LaCuIn3 (I4mm)

The starting structure is a guess, made by putting other elements into another crystal's structure, and relaxing or resizing it with learned potentials.

How was it computed?
We optimised the atoms and lattice with plane-wave r2SCAN in our DFT code, keeping the symmetry. For comparison we relaxed it with PBEsol (our DFT code).

Computing times, on virtual CPUs of a shared Intel Xeon server
Method | k-points | One run
r2SCAN (our DFT code) | 9×9×9 | 2 min on 1 CPU
PBEsol (our DFT code) | 9×9×9 | 73 s on 1 CPU
MS-PBEl (VASP) | 9×9×9 | not given
r2SCAN+SOC (our DFT code) | 9×9×9 | 2.6 min on 2 CPUs
HSE06 (our DFT code) | 7×7×7 | 2.6 min on 4 CPUs
HSEsol (our DFT code) | 7×7×7 | 2.5 min on 4 CPUs
One run is the wall time to compute the 5-atom cell from scratch, at fixed geometry with those k-points, plus any analysis of its bands, orbitals and charges, which differs between methods.

The plasma energy is the unscreened one, from the bands' slopes on the Fermi surface, which was sampled on a fine grid of its own, and not on the k-mesh. It is not the plasmon's energy, which is shifted by transitions between bands. Among metals that have been measured, Drude fits to optical data mostly come within 10% of such values for simple and noble metals. They are up to about 40% lower for transition metals and their compounds, and lower still for strongly correlated ones. The mean over directions is a root mean square. The resistivity is only the part that phonons cause in a perfect, ordered crystal, by the Boltzmann equation with harmonic phonons and no thermal expansion. In tests, half of 74 compounds measured 1.1 to 2 times r2SCAN's value, or 1.2 to 2.1 times PBEsol's, in part from their defects. A quarter measured more, carbides often several times as much, and a few about a third less than was computed. The mean over directions is the inverse of the mean conductivity, and is near a polycrystal's value.

Where are the atoms?
The crystal is tetragonal (I4mm). Its primitive cell in JSON:
{"lattice_angstrom": [[0.0, -4.5594, 0.0], [-4.5594, 0.0, 0.0], [2.2797, -2.2797, -5.7564]], "species": ["Cu", "In", "In", "In", "La"], "fractional": [[0.3713, 0.6287, 0.2573], [0.5898, 0.4102, 0.8204], [0.7579, 0.7421, 0.4842], [0.2579, 0.2421, 0.4842], [0.9989, 0.0011, 0.0022]]}

What does the calculation predict?
Property | r2SCAN | PBEsol
Formation energy (eV/atom) | −0.489 | −0.404
Volume per atom (Å³) | 23.93 | 23.22
Resistivity from phonons at 300 K (mean over directions), in μΩ cm | 21.2 | 21.5
Drude plasma energy (mean over directions), in eV | 4.34 | 4.23

It has no band gap in r2SCAN, and the states at the Fermi level are mainly In p and La d. It has none in HSE06 or HSEsol either.

What is known of its stability?
At 0 K, r2SCAN finds no imaginary vibration in a supercell of 135 atoms.